Relaxed crystal structures

Hg12Sn (Im-3), relaxed in r2SCAN+rVV10:
{"group": "Im-3", "cell": {"a": 8.638}, "sites": [["Hg", "24g", 0, 0.1811, 0.3244], ["Sn", "2a", 0, 0, 0]]}

MoAl12 (Im-3), relaxed in r2SCAN+rVV10:
{"group": "Im-3", "cell": {"a": 7.526}, "sites": [["Mo", "2a", 0, 0, 0], ["Al", "24g", 0, 0.1864, 0.3077]]}

LiHg12 (Im-3), relaxed in r2SCAN+rVV10:
{"group": "Im-3", "cell": {"a": 8.535}, "sites": [["Li", "2a", 0, 0, 0], ["Hg", "24g", 0, 0.1782, 0.3156]]}

Hg12Ga (Im-3), relaxed in r2SCAN+rVV10:
{"group": "Im-3", "cell": {"a": 8.604}, "sites": [["Hg", "24g", 0, 0.179, 0.32], ["Ga", "2a", 0, 0, 0]]}

MgHg12 (Im-3), relaxed in r2SCAN+rVV10:
{"group": "Im-3", "cell": {"a": 8.522}, "sites": [["Mg", "2a", 0, 0, 0], ["Hg", "24g", 0, 0.1773, 0.3191]]}
